Relaxed structures from a DFT study of an O vacancy near the interface of amorphous SiO2 on amorphous InGaZnO4 (model 2)

They can include metastable forms and reference structures, such as a clean host or a free molecule. Learned potentials proposed many of the starting structures, and made any amorphous part.

A reaction's end (Ga20HIn20O149Si35Zn20, charge +1), relaxed in r2SCAN:
245
Lattice="11 0 0 0 11 0 0 0 26.7144" pbc="T T T"
In 8.4 5.792 0.086
In 10.983 9.031 0.05
Zn 9.018 1.155 0.224
O 6.982 1.455 0.157
O 3.517 9.046 0.156
O 7.241 3.957 0.539
Zn 10.721 3.511 0.606
O 6.707 6.909 0.747
Zn 5.877 0.168 0.948
O 6.78 9.482 0.902
O 9.733 10.54 0.989
Ga 2.535 10.515 1.095
Zn 2.652 7.558 1.232
O 9.722 7.797 1.277
Zn 2.353 2.55 1.699
O 3.944 6.234 1.691
O 4.218 0.056 1.785
O 9.539 2.406 1.798
O 1.429 9.174 1.811
O 1.014 4.077 2.011
O 1.612 0.849 2.148
O 9.07 5.325 2.095
In 8.48 9.219 2.247
Zn 10.702 6.55 2.333
Zn 10.556 0.717 2.432
In 7.881 3.435 2.57
In 5.708 6.655 2.583
O 3.501 3.311 2.983
O 1.472 6.831 2.952
In 2.82 5.236 3.177
O 6.593 2.005 3.37
Ga 4.545 10.264 3.448
O 7.451 7.64 3.457
O 8.929 10.793 3.54
O 6.738 5.065 3.646
Ga 1.615 8.593 3.628
O 3.52 8.755 3.71
In 0.042 3.597 3.775
Ga 8.477 5.987 3.821
O 6.341 10.18 3.76
Zn 4.805 2.39 4.013
Zn 1.906 0.823 4.224
O 0.156 1.633 4.258
Ga 7.353 0.649 4.398
O 9.13 4.064 4.394
O 4.42 6.25 4.421
O 10.046 6.747 4.415
O 3.834 0.624 4.481
O 0.901 10.011 4.619
Zn 10.087 0.098 5.14
O 1.523 4.635 5.083
Zn 6.859 8.68 5.104
Ga 5.715 5.137 5.322
Ga 3.703 7.711 5.449
O 1.78 7.784 5.546
O 8.6 1.306 5.641
O 4.56 3.634 5.609
O 5.006 9.009 5.975
Ga 2.754 3.618 6.137
In 0.256 6.34 6.066
O 6.632 6.722 6.139
O 8.258 9.548 6.137
O 6.141 0.946 6.238
O 2.377 1.795 6.33
In 8.98 3.214 6.365
O 7.021 4.22 6.423
In 4.254 0.078 6.499
Ga 1.066 9.479 6.462
O 10.968 10.969 6.939
O 3.95 6.676 7.042
O 9.533 5.312 7.088
Zn 6.11 2.662 7.223
Zn 7.823 0.348 7.275
O 10.841 2.999 7.344
Ga 7.724 5.786 7.32
O 2.661 9.871 7.278
Ga 0.869 1.484 7.413
O 10.845 8.313 7.446
Zn 5.55 7.75 7.476
Ga 9.027 8.814 7.594
O 2.782 4.125 7.904
O 8.025 2.242 8.123
O 1.034 6.094 8.174
Ga 2.948 5.953 8.373
O 8.181 7.37 8.393
Zn 10.871 4.546 8.475
O 4.389 0.582 8.582
O 8.361 10.098 8.812
Zn 3.315 2.506 8.858
O 5.361 3.038 8.971
O 1.614 1.532 9.108
O 7.247 5.163 9.093
O 5.405 8.663 9.087
Ga 0.644 7.805 9.215
In 3.541 9.66 9.159
O 2.561 7.689 9.564
Ga 8.614 2.651 9.79
Ga 5.672 4.627 9.823
O 4.176 5.713 9.828
Ga 8.737 6.147 9.831
O 0.511 9.563 10.028
Zn 9.832 10.551 10.031
O 9.569 4.354 10.128
O 9.97 1.483 10.203
O 10.306 7.087 10.247
In 7.05 8.889 10.292
In 5.281 1.274 10.373
Ga 0.684 2.053 10.572
O 3.643 2.522 10.861
O 3.505 10.54 11.045
O 7.346 2.136 11.08
H 0.867 3.621 11.051
O 7.852 7.012 11.215
Ga 3.694 7.064 11.151
O 6.101 10.576 11.288
O 8.724 9.673 11.537
In 1.578 10.098 11.728
O 5.679 4.558 11.771
Ga 3.754 3.955 11.903
Zn 10.564 4.616 11.915
O 5.315 7.82 11.893
O 0.947 1.093 12.1
O 3.088 5.663 12.303
In 9.653 7.901 12.269
O 2.714 8.251 12.286
In 7.599 0.337 12.455
Zn 7.001 3.321 12.664
O 10.825 6.255 12.804
In 6.658 6.373 12.815
In 4.412 9.629 12.758
Zn 1.452 7.092 13.205
O 0.34 9.02 13.333
O 8.141 4.701 13.419
O 6.132 1.84 13.463
O 2.996 3.369 13.488
O 10.437 3.48 13.612
O 8.979 0.772 13.802
In 1.156 2.151 13.812
O 2.465 10.503 13.774
O 8.179 7.527 13.855
O 5.652 10.475 14.168
In 3.388 5.15 14.428
Si 9.229 4.11 14.542
O 5.298 6.203 14.461
Si 1.161 9.884 14.486
Si 5.625 0.99 14.761
O 0.185 0.11 14.937
Si 9.545 0.029 15.091
O 2.101 6.581 15.141
O 4.174 1.481 15.299
O 8.968 9.537 15.256
O 8.322 3.06 15.38
Si 8.195 8.133 15.361
O 4.049 8.233 15.618
O 1.7 2.594 15.671
O 9.844 5.075 15.708
Si 5.332 7.245 15.746
O 6.631 8.162 15.815
O 1.485 9.015 15.801
O 6.641 1.179 16.022
Si 2.536 7.839 16.105
Si 3.205 2.433 16.154
O 3.932 3.993 16.21
O 9.225 0.825 16.451
Si 8.023 1.897 16.467
O 8.929 7.304 16.518
O 5.118 6.243 17
Si 9.416 5.873 17.069
Si 4.679 4.765 17.489
O 3.128 1.954 17.674
O 2.59 7.564 17.674
O 5.935 3.901 17.919
O 8.232 5.111 17.868
O 8.024 2.473 17.972
O 10.577 6.16 18.158
O 0.728 0.799 18.418
Si 7.438 3.866 18.526
O 3.626 4.861 18.676
Si 1.994 1.786 18.806
O 1.384 3.208 19.266
Si 2.583 7.94 19.253
O 9.856 9.784 19.258
O 3.003 9.473 19.515
Si 10.838 0.062 19.575
Si 10.853 6.557 19.72
O 1.119 7.552 19.785
O 2.875 1.105 19.984
O 7.422 3.901 20.135
O 3.637 7.048 20.072
Si 3.793 5.455 20.188
O 9.904 1.144 20.36
O 9.67 7.43 20.421
O 0.127 5.165 20.522
Si 9.272 8.994 20.602
O 0.948 10.525 20.64
Si 2.546 10.634 20.561
Si 1.25 3.999 20.676
O 5.268 5.223 20.72
O 7.68 9.053 20.96
O 2.653 4.728 21.061
Si 6.513 4.45 21.371
Si 9.374 0.593 21.802
O 0.963 2.865 21.79
O 9.804 9.981 21.836
O 7.752 0.542 21.896
O 3.169 10.534 22.018
O 5.894 3.238 22.242
Si 7.218 10.016 22.217
O 7.335 5.489 22.26
O 5.625 9.883 22.308
O 10.021 1.516 22.955
Si 4.397 10.627 23.038
Si 0.445 2.264 23.189
O 4.898 1.112 23.413
O 9.608 4.985 23.408
O 8.817 7.41 23.369
Si 8.255 5.888 23.525
Si 5.326 2.645 23.615
O 7.817 9.731 23.707
O 1.373 1.216 24.028
O 3.966 3.381 24.176
O 0.464 3.48 24.239
O 0.927 6.011 24.282
Si 8.857 8.677 24.379
O 3.89 9.93 24.395
Si 10.768 4.896 24.502
O 6.475 2.846 24.754
O 3.197 7.362 24.804
O 10.293 9.194 24.834
O 7.548 5.649 24.928
Si 2.044 6.379 25.392
Si 3.99 8.662 25.378
O 5.569 8.31 25.453
Si 1.205 1.268 25.654
Si 3.466 3.532 25.706
O 8.152 8.193 25.791
O 2.749 4.965 25.911
O 10.228 4.913 26.055
O 10.787 1.83 26.206
O 2.384 2.365 26.247
O 1.53 10.806 26.259
Si 6.37 2.918 26.372
Si 6.728 8.25 26.544
O 1.289 7.148 26.601
O 4.761 3.185 26.666

A reaction's end (Ga20HIn20O149Si35Zn20, charge +1), relaxed in r2SCAN:
245
Lattice="11 0 0 0 11 0 0 0 26.7144" pbc="T T T"
In 10.979 9.029 0.027
O 6.964 1.459 0.14
In 8.401 5.804 0.08
Zn 8.998 1.146 0.197
O 3.514 9.041 0.154
O 7.223 3.968 0.528
Zn 10.701 3.5 0.603
O 6.709 6.922 0.741
Zn 5.862 0.177 0.947
O 6.768 9.492 0.889
O 9.719 10.53 0.96
Ga 2.526 10.511 1.078
Zn 2.644 7.556 1.23
O 9.716 7.778 1.241
Zn 2.334 2.555 1.689
O 3.933 6.228 1.683
O 4.2 0.06 1.78
O 9.509 2.389 1.772
O 1.416 9.175 1.802
O 0.989 4.076 2.013
O 1.588 0.849 2.113
O 9.057 5.323 2.078
In 8.479 9.2 2.216
Zn 10.703 6.535 2.3
Zn 10.531 0.714 2.404
In 7.865 3.438 2.546
In 5.697 6.661 2.568
O 1.464 6.828 2.945
O 3.484 3.307 2.978
In 2.812 5.234 3.178
O 6.566 2.001 3.328
O 7.438 7.646 3.441
Ga 4.521 10.272 3.448
O 8.928 10.771 3.517
O 6.721 5.068 3.633
Ga 1.601 8.594 3.619
O 3.505 8.758 3.699
O 6.318 10.179 3.743
In 0.041 3.6 3.795
Ga 8.462 5.99 3.796
Zn 4.787 2.385 4.01
Zn 1.877 0.796 4.164
O 0.149 1.626 4.233
Ga 7.349 0.64 4.327
O 9.11 4.062 4.361
O 4.404 6.258 4.413
O 10.033 6.764 4.367
O 3.785 0.632 4.468
O 0.877 10.01 4.614
Zn 10.08 0.127 5.138
O 1.521 4.63 5.084
Zn 6.835 8.687 5.09
Ga 5.697 5.149 5.309
Ga 3.696 7.72 5.447
O 1.774 7.797 5.534
O 8.556 1.297 5.586
O 4.541 3.638 5.61
In 0.231 6.385 6.021
O 4.982 9.027 5.972
O 6.625 6.736 6.11
O 6.069 0.964 6.216
Ga 2.739 3.607 6.156
O 8.214 9.564 6.151
In 8.921 3.202 6.318
O 2.399 1.783 6.429
O 6.995 4.226 6.412
In 4.181 0.121 6.508
Ga 1.05 9.49 6.462
O 10.959 10.978 6.947
O 9.525 5.319 7.008
O 3.957 6.684 7.04
Zn 7.734 0.314 7.217
Zn 6.029 2.677 7.194
O 10.814 2.964 7.202
Ga 7.722 5.798 7.282
O 2.635 9.864 7.297
O 10.829 8.326 7.436
Ga 0.854 1.479 7.486
Zn 5.557 7.766 7.462
Ga 9.026 8.856 7.602
O 2.735 4.149 7.915
O 7.955 2.177 8.047
O 1.037 6.129 8.123
Zn 10.992 4.513 8.258
Ga 2.954 5.976 8.377
O 8.193 7.384 8.358
O 4.339 0.575 8.602
O 8.354 10.105 8.84
Zn 3.253 2.533 8.918
O 5.328 3.037 8.963
O 7.201 5.222 9.057
O 5.42 8.649 9.093
O 1.486 1.712 9.21
Ga 0.636 7.789 9.212
In 3.553 9.628 9.16
O 2.559 7.672 9.571
Ga 8.52 2.466 9.718
O 9.448 4.271 9.796
Ga 5.665 4.618 9.819
O 4.171 5.708 9.839
Ga 8.711 6.18 9.777
O 0.505 9.524 10.046
Zn 9.84 10.538 10.073
O 9.933 1.465 10.248
O 10.316 7.01 10.236
In 7.056 8.867 10.32
In 5.243 1.243 10.385
H 10.148 4.149 10.488
Ga 0.572 2.306 10.727
O 3.655 2.521 10.898
O 3.524 10.548 11.039
O 7.289 2.088 11.061
O 7.878 6.973 11.223
Ga 3.72 7.052 11.168
O 6.101 10.546 11.306
O 8.738 9.615 11.569
In 1.586 10.163 11.709
O 5.707 4.542 11.772
Ga 3.78 3.948 11.939
O 5.356 7.796 11.898
O 0.92 1.117 12.106
Zn 0.245 4.46 12.193
O 3.114 5.66 12.329
In 9.703 7.806 12.264
O 2.764 8.282 12.287
In 7.599 0.292 12.476
Zn 7.04 3.295 12.664
In 4.445 9.623 12.746
O 10.962 6.213 12.818
In 6.695 6.328 12.832
Zn 1.516 7.162 13.256
O 0.365 9.004 13.329
O 6.151 1.834 13.479
O 2.98 3.372 13.512
O 8.171 4.648 13.452
O 8.96 0.772 13.827
O 10.53 3.436 13.801
O 2.445 10.554 13.775
In 1.204 2.026 13.892
O 8.247 7.458 13.872
O 5.673 10.469 14.168
In 3.393 5.137 14.462
O 5.305 6.191 14.459
Si 1.164 9.88 14.483
Si 9.259 4.091 14.595
Si 5.652 0.981 14.775
O 0.176 0.093 14.947
Si 9.535 0.017 15.105
O 2.128 6.584 15.176
O 8.985 9.513 15.239
O 4.203 1.468 15.321
O 8.34 3.06 15.45
Si 8.221 8.108 15.361
O 4.073 8.239 15.621
O 1.748 2.554 15.73
O 9.831 5.113 15.736
Si 5.35 7.242 15.733
O 6.645 8.164 15.763
O 1.513 9.021 15.798
O 6.659 1.158 16.042
Si 2.565 7.851 16.125
Si 3.255 2.42 16.199
O 3.973 3.984 16.23
O 9.228 0.793 16.478
Si 8.035 1.879 16.506
O 8.901 7.318 16.577
O 5.153 6.248 16.998
Si 9.42 5.887 17.106
Si 4.712 4.776 17.502
O 3.196 1.957 17.727
O 2.619 7.597 17.694
O 5.96 3.911 17.949
O 8.272 5.093 17.925
O 8.024 2.443 18.015
O 10.6 6.19 18.171
O 0.763 0.813 18.425
Si 7.462 3.85 18.56
O 3.641 4.892 18.673
Si 2.026 1.801 18.828
O 1.409 3.227 19.268
Si 2.605 7.965 19.275
O 9.872 9.8 19.251
O 3.022 9.498 19.536
Si 10.855 0.078 19.571
Si 10.873 6.58 19.733
O 1.14 7.575 19.803
O 2.88 1.127 20.029
O 3.656 7.069 20.092
O 7.439 3.879 20.168
Si 3.81 5.474 20.189
O 9.915 1.161 20.348
O 9.686 7.451 20.429
O 0.147 5.186 20.529
Si 9.28 9.014 20.594
O 0.951 10.535 20.647
Si 2.549 10.649 20.585
Si 1.269 4.017 20.677
O 5.29 5.234 20.703
O 7.685 9.073 20.942
O 2.674 4.743 21.063
Si 6.514 4.451 21.378
Si 9.373 0.615 21.787
O 0.974 2.882 21.788
O 9.803 10.003 21.829
O 7.75 0.563 21.877
O 3.158 10.533 22.045
O 5.869 3.248 22.239
Si 7.218 10.035 22.198
O 7.326 5.494 22.269
O 5.625 9.9 22.294
O 10.017 1.538 22.941
Si 4.401 10.633 23.045
Si 0.445 2.276 23.18
O 4.899 1.117 23.422
O 9.602 4.993 23.409
O 8.809 7.422 23.359
Si 8.252 5.9 23.525
Si 5.31 2.654 23.614
O 7.814 9.749 23.689
O 1.367 1.221 24.017
O 3.946 3.382 24.172
O 0.463 3.486 24.236
O 0.918 6.018 24.276
Si 8.851 8.693 24.363
O 3.904 9.936 24.404
Si 10.763 4.9 24.501
O 6.462 2.868 24.747
O 3.187 7.366 24.795
O 10.29 9.204 24.813
O 7.546 5.668 24.93
Si 2.036 6.382 25.386
O 5.561 8.295 25.444
Si 3.987 8.659 25.374
Si 1.193 1.265 25.642
Si 3.449 3.533 25.702
O 8.145 8.218 25.777
O 2.737 4.968 25.908
O 10.226 4.912 26.054
O 10.774 1.822 26.192
O 2.367 2.367 26.242
O 1.525 10.801 26.239
Si 6.354 2.926 26.365
Si 6.722 8.258 26.531
O 1.282 7.151 26.595
O 4.744 3.185 26.661

A reaction's end (Ga20HIn20O149Si35Zn20, charge +1), relaxed in HSE06:
245
Lattice="11 0 0 0 11 0 0 0 26.7144" pbc="T T T"
In 8.342 5.69 0.043
O 6.945 1.404 0.13
In 10.992 9.037 0.059
O 3.53 9.061 0.126
Zn 9.003 1.14 0.193
O 7.218 3.898 0.533
Zn 10.7 3.502 0.613
O 6.724 6.868 0.737
Zn 5.859 0.089 0.904
O 6.806 9.432 0.907
O 9.74 10.548 0.977
Ga 2.541 10.529 1.088
Zn 2.68 7.575 1.219
O 9.782 7.849 1.335
Zn 2.334 2.586 1.704
O 3.975 6.268 1.717
O 4.223 0.03 1.791
O 9.492 2.387 1.751
O 1.462 9.181 1.805
O 0.972 4.084 2.028
O 1.623 0.867 2.134
O 9.046 5.328 2.057
In 8.512 9.226 2.247
Zn 10.73 6.522 2.303
Zn 10.551 0.749 2.408
In 7.894 3.43 2.579
In 5.742 6.66 2.588
O 3.483 3.345 2.992
O 1.497 6.836 2.95
In 2.858 5.275 3.198
O 6.598 2.036 3.398
O 7.464 7.649 3.454
Ga 4.544 10.279 3.468
O 8.926 10.801 3.533
Ga 1.627 8.597 3.624
O 6.758 5.08 3.651
O 3.521 8.775 3.736
In 0.085 3.623 3.831
Ga 8.495 5.993 3.789
O 6.336 10.199 3.777
Zn 4.794 2.412 4.017
Zn 1.902 0.81 4.2
O 0.163 1.649 4.234
Ga 7.362 0.659 4.382
O 9.149 4.048 4.37
O 4.439 6.274 4.431
O 10.072 6.702 4.398
O 3.831 0.638 4.496
O 0.907 10.011 4.614
Zn 10.094 0.122 5.132
O 1.539 4.657 5.103
Zn 6.863 8.695 5.107
Ga 5.733 5.156 5.324
Ga 3.705 7.73 5.46
O 8.591 1.313 5.637
O 4.566 3.671 5.604
O 1.777 7.797 5.551
O 5.009 9.024 5.985
In 0.26 6.363 6.07
O 8.265 9.551 6.145
Ga 2.773 3.645 6.154
O 6.627 6.722 6.156
O 6.129 0.958 6.27
O 2.389 1.832 6.348
In 8.974 3.219 6.349
O 7.037 4.226 6.422
In 4.257 0.092 6.514
Ga 1.078 9.496 6.462
O 10.994 10.994 6.921
O 9.535 5.325 7.065
O 3.933 6.709 7.055
Zn 6.128 2.677 7.24
Zn 7.819 0.35 7.269
O 10.829 3.015 7.319
Ga 7.732 5.791 7.322
O 2.672 9.884 7.287
Ga 0.873 1.514 7.406
Zn 5.542 7.761 7.483
O 10.852 8.341 7.455
Ga 9.031 8.819 7.6
O 2.795 4.153 7.915
O 8.04 2.255 8.125
O 1.024 6.11 8.172
Ga 2.938 5.98 8.384
O 8.193 7.37 8.384
Zn 10.853 4.56 8.459
O 4.376 0.591 8.601
O 8.36 10.095 8.816
Zn 3.304 2.527 8.876
O 5.366 3.054 8.982
O 1.588 1.581 9.111
O 7.23 5.191 9.095
O 5.41 8.68 9.097
Ga 0.632 7.82 9.225
In 3.549 9.664 9.166
O 2.548 7.7 9.572
Ga 8.611 2.662 9.794
Ga 5.66 4.647 9.828
O 4.167 5.732 9.838
Ga 8.718 6.169 9.836
Zn 9.819 10.555 10.045
O 9.553 4.368 10.122
O 0.497 9.569 10.055
O 9.954 1.489 10.23
O 10.286 7.106 10.248
In 7.043 8.919 10.296
In 5.291 1.296 10.361
Ga 0.665 2.053 10.589
O 3.667 2.533 10.873
O 7.344 2.151 11.083
H 0.857 3.626 11.063
O 3.485 10.514 11.051
O 7.827 7.033 11.217
Ga 3.674 7.068 11.167
O 6.098 10.605 11.277
O 8.699 9.677 11.544
In 1.568 10.097 11.743
O 5.672 4.576 11.778
Ga 3.751 3.961 11.917
Zn 10.535 4.627 11.925
O 5.287 7.827 11.914
O 0.959 1.102 12.114
O 3.086 5.66 12.313
In 9.628 7.911 12.272
O 2.691 8.246 12.296
In 7.587 0.353 12.451
Zn 6.98 3.33 12.671
O 10.797 6.276 12.792
In 6.638 6.394 12.818
In 4.385 9.627 12.758
Zn 1.422 7.102 13.226
O 0.323 9.023 13.338
O 8.125 4.694 13.448
O 6.143 1.828 13.471
O 2.986 3.388 13.501
O 10.423 3.476 13.616
O 8.952 0.718 13.821
In 1.15 2.172 13.813
O 2.446 10.492 13.779
O 8.156 7.532 13.858
O 5.611 10.474 14.161
In 3.39 5.161 14.433
O 5.292 6.207 14.47
Si 1.144 9.88 14.491
Si 9.216 4.092 14.554
Si 5.616 0.981 14.759
O 0.167 0.096 14.951
O 2.101 6.581 15.138
Si 9.533 10.996 15.109
O 4.176 1.499 15.293
O 8.98 9.499 15.289
O 8.326 3.029 15.39
Si 8.182 8.114 15.371
O 4.042 8.227 15.63
O 1.698 2.579 15.669
O 9.842 5.046 15.72
Si 5.324 7.244 15.756
O 6.62 8.161 15.825
O 1.478 9.005 15.8
O 6.63 1.154 16.019
Si 2.529 7.834 16.106
Si 3.201 2.436 16.151
O 3.914 4 16.215
O 9.205 0.792 16.464
Si 8.01 1.867 16.469
O 8.893 7.258 16.518
O 5.112 6.238 17.003
Si 9.412 5.845 17.076
Si 4.678 4.761 17.487
O 3.131 1.951 17.668
O 2.579 7.548 17.668
O 5.94 3.897 17.889
O 8.252 5.071 17.889
O 8 2.439 17.973
O 10.575 6.159 18.152
O 0.741 0.797 18.42
Si 7.43 3.837 18.521
O 3.645 4.851 18.689
Si 2.008 1.778 18.806
Si 2.586 7.929 19.244
O 9.874 9.781 19.249
O 1.404 3.197 19.275
O 3.004 9.461 19.492
Si 10.853 0.057 19.572
Si 10.859 6.549 19.711
O 1.129 7.535 19.781
O 2.894 1.088 19.972
O 7.391 3.87 20.125
O 3.644 7.046 20.063
Si 3.798 5.456 20.194
O 9.917 1.135 20.354
O 9.685 7.43 20.411
O 0.13 5.156 20.505
Si 2.561 10.618 20.543
Si 9.29 8.993 20.588
O 0.964 10.52 20.632
Si 1.257 3.999 20.674
O 5.265 5.229 20.742
O 7.701 9.051 20.947
O 2.651 4.739 21.059
Si 6.51 4.441 21.366
Si 9.391 0.586 21.793
O 0.971 2.874 21.793
O 9.821 9.976 21.822
O 7.774 0.531 21.897
O 3.194 10.499 21.992
O 5.896 3.238 22.245
O 7.362 5.476 22.224
Si 7.248 10.004 22.211
O 5.657 9.876 22.295
O 10.034 1.511 22.942
Si 4.419 10.609 23.011
Si 0.45 2.266 23.185
O 4.891 1.102 23.379
O 9.616 4.979 23.404
O 8.825 7.392 23.365
Si 8.261 5.874 23.501
Si 5.318 2.628 23.603
O 7.843 9.71 23.699
O 1.376 1.222 24.025
O 3.962 3.362 24.165
O 0.46 3.478 24.237
O 0.931 6.002 24.29
Si 8.872 8.651 24.379
O 3.929 9.908 24.367
Si 10.769 4.892 24.503
O 6.459 2.812 24.748
O 3.208 7.357 24.789
O 10.301 9.163 24.847
O 7.525 5.62 24.884
Si 2.058 6.378 25.385
Si 4.009 8.651 25.361
O 5.582 8.287 25.464
Si 1.203 1.279 25.648
Si 3.463 3.527 25.69
O 8.167 8.154 25.784
O 2.774 4.97 25.896
O 10.21 4.906 26.046
O 10.785 1.83 26.193
O 2.369 2.384 26.239
O 1.539 10.823 26.255
Si 6.344 2.867 26.364
Si 6.75 8.21 26.542
O 1.315 7.146 26.595
O 4.745 3.161 26.653

A reaction's end (Ga20HIn20O149Si35Zn20, charge +1), relaxed in HSE06:
245
Lattice="11 0 0 0 11 0 0 0 26.7144" pbc="T T T"
In 8.347 5.702 0.034
In 10.996 9.026 0.029
O 6.929 1.405 0.111
O 3.531 9.048 0.124
Zn 8.984 1.122 0.158
O 7.204 3.908 0.516
Zn 10.681 3.484 0.607
O 6.729 6.88 0.728
Zn 5.844 0.095 0.899
O 6.796 9.44 0.889
O 9.73 10.527 0.937
Ga 2.538 10.518 1.066
Zn 2.676 7.566 1.217
O 9.783 7.815 1.286
O 9.462 2.362 1.72
Zn 2.316 2.593 1.689
O 3.972 6.256 1.709
O 4.207 0.03 1.786
O 1.452 9.178 1.795
O 0.943 4.079 2.029
O 9.034 5.321 2.036
O 1.601 0.865 2.088
In 8.52 9.194 2.202
Zn 10.74 6.493 2.263
Zn 10.531 0.739 2.367
In 7.881 3.436 2.545
In 5.736 6.665 2.571
O 1.497 6.828 2.938
O 3.471 3.339 2.978
In 2.859 5.27 3.203
O 6.576 2.03 3.341
O 7.459 7.654 3.435
Ga 4.523 10.287 3.472
O 8.941 10.769 3.492
O 6.746 5.084 3.638
Ga 1.615 8.591 3.612
O 3.507 8.778 3.723
Ga 8.487 5.994 3.762
O 6.319 10.199 3.754
In 0.089 3.62 3.853
Zn 4.782 2.405 4.01
Zn 1.874 0.769 4.116
O 0.16 1.635 4.204
Ga 7.384 0.644 4.265
O 9.133 4.042 4.33
O 10.07 6.712 4.343
O 4.428 6.284 4.423
O 3.78 0.648 4.479
O 0.881 10.004 4.604
Zn 10.09 0.151 5.128
O 1.549 4.648 5.098
Zn 6.841 8.702 5.091
Ga 5.72 5.169 5.309
Ga 3.702 7.744 5.456
O 1.772 7.808 5.533
O 8.535 1.296 5.566
O 4.552 3.677 5.595
In 0.238 6.408 6.025
O 4.989 9.046 5.975
O 6.623 6.737 6.129
Ga 2.769 3.639 6.175
O 8.226 9.566 6.155
O 6.038 0.985 6.281
In 8.911 3.201 6.29
O 7.012 4.232 6.415
In 4.166 0.156 6.53
O 2.429 1.823 6.467
Ga 1.062 9.507 6.458
O 10.99 0.008 6.924
O 9.526 5.334 6.977
O 10.815 2.991 7.138
O 3.939 6.724 7.053
Zn 7.713 0.313 7.198
Zn 6.05 2.696 7.225
Ga 7.731 5.802 7.285
O 2.647 9.873 7.3
O 10.837 8.355 7.446
Ga 0.856 1.519 7.47
Zn 5.548 7.786 7.466
Ga 9.028 8.861 7.607
O 2.766 4.182 7.926
O 7.985 2.183 8.04
O 1.026 6.139 8.12
Zn 10.96 4.526 8.235
O 8.206 7.382 8.348
Ga 2.946 6.005 8.388
O 4.302 0.594 8.634
O 8.35 10.098 8.843
Zn 3.233 2.551 8.935
O 5.342 3.053 8.991
O 7.19 5.247 9.065
O 5.422 8.678 9.099
O 1.438 1.786 9.204
Ga 0.625 7.801 9.222
In 3.553 9.635 9.167
O 2.544 7.684 9.578
Ga 8.514 2.474 9.719
O 9.441 4.28 9.78
Ga 5.656 4.641 9.832
O 4.168 5.735 9.849
Ga 8.694 6.206 9.784
O 0.494 9.53 10.075
Zn 9.829 10.537 10.079
O 10.297 7.03 10.241
O 9.907 1.466 10.282
In 7.042 8.898 10.328
In 5.24 1.264 10.383
H 10.138 4.156 10.463
Ga 0.54 2.312 10.748
O 3.666 2.536 10.908
O 3.504 10.529 11.047
O 7.285 2.106 11.064
O 7.856 6.995 11.229
Ga 3.704 7.058 11.187
O 6.095 10.578 11.304
O 8.712 9.621 11.574
In 1.576 10.168 11.727
O 5.696 4.561 11.787
O 5.335 7.807 11.911
Ga 3.768 3.956 11.955
O 0.93 1.13 12.118
Zn 0.2 4.482 12.22
O 3.111 5.663 12.341
In 9.676 7.823 12.271
O 2.749 8.284 12.3
In 7.598 0.317 12.463
Zn 7.012 3.304 12.678
In 4.426 9.626 12.74
O 10.934 6.246 12.818
In 6.676 6.351 12.839
Zn 1.491 7.179 13.277
O 0.352 9.017 13.337
O 6.167 1.811 13.488
O 2.97 3.393 13.529
O 8.149 4.64 13.489
O 8.936 0.717 13.849
O 10.508 3.427 13.817
O 2.425 10.556 13.782
In 1.191 2.038 13.9
O 8.222 7.465 13.879
O 5.621 10.461 14.173
In 3.396 5.151 14.471
O 5.298 6.202 14.472
Si 1.15 9.884 14.492
Si 9.237 4.069 14.617
Si 5.641 0.966 14.777
O 0.161 0.087 14.966
Si 9.524 10.985 15.127
O 2.132 6.59 15.174
O 4.207 1.492 15.317
O 9.004 9.475 15.279
Si 8.21 8.089 15.378
O 8.331 3.027 15.465
O 4.069 8.237 15.648
O 1.745 2.54 15.732
O 9.823 5.079 15.758
Si 5.344 7.244 15.752
O 6.638 8.164 15.784
O 1.51 9.018 15.799
O 6.646 1.123 16.045
Si 2.559 7.851 16.13
Si 3.251 2.425 16.2
O 3.952 3.994 16.239
O 9.207 0.762 16.495
Si 8.016 1.845 16.513
O 8.87 7.271 16.582
O 5.151 6.242 17.007
Si 9.411 5.856 17.121
Si 4.709 4.772 17.507
O 3.198 1.955 17.723
O 2.601 7.577 17.693
O 5.958 3.902 17.93
O 8.28 5.054 17.947
O 7.996 2.408 18.021
O 10.591 6.181 18.175
O 0.775 0.81 18.432
Si 7.448 3.819 18.559
O 3.655 4.886 18.689
Si 2.04 1.792 18.831
O 9.89 9.795 19.247
O 1.428 3.215 19.279
Si 2.602 7.952 19.269
O 3.017 9.485 19.512
Si 10.869 0.071 19.572
Si 10.876 6.569 19.732
O 1.145 7.556 19.804
O 2.899 1.108 20.021
O 3.659 7.068 20.089
O 7.41 3.846 20.162
Si 3.813 5.476 20.198
O 9.926 1.151 20.344
O 9.698 7.449 20.426
O 0.151 5.174 20.522
Si 9.297 9.011 20.585
O 0.966 10.529 20.644
Si 2.562 10.631 20.569
Si 1.277 4.014 20.679
O 5.287 5.241 20.723
O 7.705 9.07 20.931
O 2.673 4.75 21.067
Si 6.511 4.442 21.373
Si 9.389 0.606 21.781
O 0.982 2.886 21.793
O 9.817 9.997 21.819
O 7.77 0.55 21.88
O 3.183 10.49 22.019
O 5.869 3.249 22.243
O 7.354 5.48 22.233
Si 7.248 10.021 22.195
O 5.657 9.889 22.286
O 10.029 1.532 22.931
Si 4.422 10.612 23.019
Si 0.45 2.275 23.177
O 4.888 1.106 23.382
O 9.611 4.987 23.406
O 8.817 7.404 23.35
Si 8.259 5.886 23.499
Si 5.302 2.635 23.6
O 7.842 9.728 23.684
O 1.372 1.223 24.012
O 3.942 3.362 24.16
O 0.459 3.48 24.235
O 0.925 6.005 24.283
Si 8.869 8.665 24.36
O 3.942 9.915 24.381
Si 10.766 4.894 24.5
O 6.447 2.829 24.739
O 3.201 7.358 24.776
O 10.303 9.167 24.819
O 7.525 5.64 24.884
Si 2.054 6.378 25.375
O 5.578 8.269 25.45
Si 4.008 8.644 25.355
Si 1.196 1.27 25.635
Si 3.449 3.525 25.685
O 8.164 8.178 25.768
O 2.765 4.97 25.893
O 10.212 4.902 26.045
O 10.776 1.816 26.179
O 2.355 2.382 26.233
O 1.54 10.811 26.23
Si 6.331 2.871 26.353
Si 6.747 8.216 26.525
O 4.732 3.158 26.646
O 1.313 7.147 26.586
